Relaxed structures: F-43m InP(110) on Pnma Sr3SiO(100)

3 cells of InP(110) on 1 of Sr3SiO(100), with [1-1-2] along [001]; the film is strained by −1.2% and −1.4% in the plane and +1.1% along its normal. The learned potential PET-MAD placed the film on the substrate, for up to three pairs of terminations. DFT then relaxed up to 6 Å on each side of the interface, with the rest of the substrate held and the rest of the film rigid, and the same atoms of each slab alone.

The interface (33 In, 14 O, 33 P, 14 Si and 42 Sr atoms), relaxed in r2SCAN+rVV10:
136
Lattice="7.1204 0 0 0 10.0566 0 0 0 60.48" pbc="T T F"
Sr 1.285 0.062 6.907
Sr 1.285 4.967 6.906
Sr 3.932 2.515 7.976
O 3.379 0.053 8.197
O 3.379 4.97 8.196
Sr 3.501 7.544 8.222
Si 0.223 7.542 8.338
Si 0.118 2.514 8.453
Sr 5.576 5.193 9.644
Sr 5.574 9.891 9.645
Sr 2.043 0.248 10.259
Sr 2.043 4.779 10.258
Si 3.635 7.543 11.611
Sr 6.735 2.515 11.741
Sr 0.329 7.543 11.725
O 7.112 0.012 11.754
O 7.113 5.014 11.754
Si 3.574 2.515 11.914
Sr 5.162 5.318 13.331
Sr 5.162 9.767 13.331
Sr 1.602 0.29 13.684
Sr 1.602 4.738 13.684
Sr 3.958 2.514 15.24
Si 7.096 7.543 15.167
O 3.56 0 15.284
O 3.56 5.028 15.284
Sr 3.163 7.543 15.328
Si 0.025 2.514 15.401
Sr 5.519 5.318 16.884
Sr 5.519 9.767 16.884
Sr 1.958 0.29 17.238
Sr 1.958 4.738 17.238
Si 3.585 7.543 18.721
O 0 0 18.838
Sr 6.723 2.514 18.793
O 0 5.028 18.838
Sr 0.398 7.543 18.882
Si 3.535 2.514 18.955
Sr 5.162 5.318 20.438
Sr 5.162 9.767 20.438
Sr 1.602 0.29 20.791
Sr 1.602 4.738 20.791
Sr 3.958 2.514 22.347
Si 7.096 7.543 22.274
O 3.56 0 22.391
O 3.56 5.028 22.391
Sr 3.163 7.543 22.436
Si 0.025 2.514 22.508
Sr 5.519 5.318 23.991
Sr 5.519 9.767 23.991
Sr 1.958 0.29 24.345
Sr 1.958 4.738 24.345
Si 3.584 7.544 25.735
Sr 0.343 7.518 25.831
O 0.034 0.009 25.862
Si 3.602 2.523 25.89
O 7.118 5.044 25.925
Sr 6.921 2.551 25.976
Sr 5.038 9.961 27.368
Sr 5.029 5.139 27.507
Sr 1.454 0.029 28.036
Sr 1.338 5.078 28.418
Si 6.723 7.722 28.809
Si 6.731 2.488 29.247
O 3.576 10.03 29.227
Sr 3.377 2.492 29.285
O 3.558 5.058 29.381
Sr 3.501 7.58 29.665
Sr 5.376 0.268 31.006
In 0.1 7.417 31.265
Sr 4.817 4.804 31.589
In 0.573 2.646 31.782
P 0.964 5.165 32.056
P 2.908 1.639 32.244
P 4.804 7.816 32.508
In 2.469 9.17 32.588
P 6.368 1.524 34.091
P 4.05 4.865 34.421
In 6.12 9.017 34.44
In 3.947 2.362 34.498
In 1.653 5.619 34.454
P 1.408 8.17 34.62
In 0.3 2.256 36.414
P 2.727 1.479 36.532
P 0.382 4.798 36.513
In 5.112 5.622 36.536
P 5.074 8.174 36.571
In 2.715 9.036 36.599
P 6.294 1.466 38.633
In 3.902 2.288 38.633
P 3.921 4.819 38.633
In 1.528 5.64 38.633
P 1.547 8.171 38.633
In 6.275 8.992 38.633
P 2.734 1.466 40.737
In 0.342 2.288 40.737
P 0.36 4.819 40.737
In 5.089 5.64 40.737
P 5.107 8.171 40.737
In 2.715 8.992 40.737
P 6.294 1.466 42.84
In 3.902 2.288 42.84
P 3.921 4.819 42.84
In 1.528 5.64 42.84
P 1.547 8.171 42.84
In 6.275 8.992 42.84
P 2.734 1.466 44.944
In 0.342 2.288 44.944
P 0.36 4.819 44.944
In 5.089 5.64 44.944
P 5.107 8.171 44.944
In 2.715 8.992 44.944
P 6.294 1.466 47.047
In 3.902 2.288 47.047
P 3.921 4.819 47.047
In 1.528 5.64 47.047
P 1.547 8.171 47.047
In 6.275 8.992 47.047
In 0.36 2.303 49.114
In 5.107 5.655 49.114
In 2.733 9.008 49.114
P 2.76 1.485 49.174
P 0.386 4.837 49.174
P 5.133 8.189 49.174
P 6.299 1.474 51.223
P 3.925 4.826 51.223
P 1.552 8.178 51.223
In 3.909 2.299 51.331
In 1.536 5.651 51.331
In 6.283 9.003 51.331
In 0.685 2.533 52.917
In 5.432 5.885 52.917
In 3.058 9.238 52.917
P 2.89 1.579 53.584
P 0.516 4.931 53.584
P 5.263 8.284 53.584

The strained slab of F-43m InP(110) alone (33 In and 33 P atoms), relaxed in r2SCAN+rVV10:
66
Lattice="7.1204 0 0 0 10.0566 0 0 0 34.56" pbc="T T F"
P 2.923 1.602 6.525
P 0.549 4.954 6.525
P 5.296 8.306 6.525
In 0.71 2.552 7.194
In 5.457 5.904 7.194
In 3.084 9.256 7.194
In 3.924 2.311 8.775
In 1.55 5.663 8.775
In 6.297 9.015 8.775
P 6.321 1.49 8.896
P 3.948 4.843 8.896
P 1.574 8.195 8.896
P 2.785 1.507 10.942
P 0.412 4.859 10.942
P 5.159 8.211 10.942
In 0.383 2.324 11
In 5.13 5.676 11
In 2.757 9.028 11
P 6.316 1.491 13.072
In 3.923 2.313 13.072
P 3.942 4.843 13.072
In 1.55 5.665 13.072
P 1.569 8.196 13.072
In 6.297 9.017 13.072
P 2.755 1.491 15.176
In 0.363 2.313 15.176
P 0.382 4.843 15.176
In 5.11 5.665 15.176
P 5.129 8.196 15.176
In 2.737 9.017 15.176
P 6.316 1.491 17.279
In 3.923 2.313 17.279
P 3.942 4.843 17.279
In 1.55 5.665 17.279
P 1.569 8.196 17.279
In 6.297 9.017 17.279
P 2.755 1.491 19.383
In 0.363 2.313 19.383
P 0.382 4.843 19.383
In 5.11 5.665 19.383
P 5.129 8.196 19.383
In 2.737 9.017 19.383
P 6.316 1.491 21.486
In 3.923 2.313 21.486
P 3.942 4.843 21.486
In 1.55 5.665 21.486
P 1.569 8.196 21.486
In 6.297 9.017 21.486
P 2.781 1.51 23.613
In 0.382 2.328 23.553
P 0.408 4.862 23.613
In 5.128 5.68 23.553
P 5.155 8.214 23.613
In 2.755 9.033 23.553
P 6.32 1.499 25.662
P 3.947 4.851 25.662
P 1.573 8.203 25.662
In 3.931 2.324 25.77
In 1.558 5.676 25.77
In 6.305 9.028 25.77
In 0.707 2.558 27.356
In 5.454 5.91 27.356
In 3.08 9.262 27.356
P 2.912 1.604 28.023
P 0.538 4.956 28.023
P 5.285 8.309 28.023
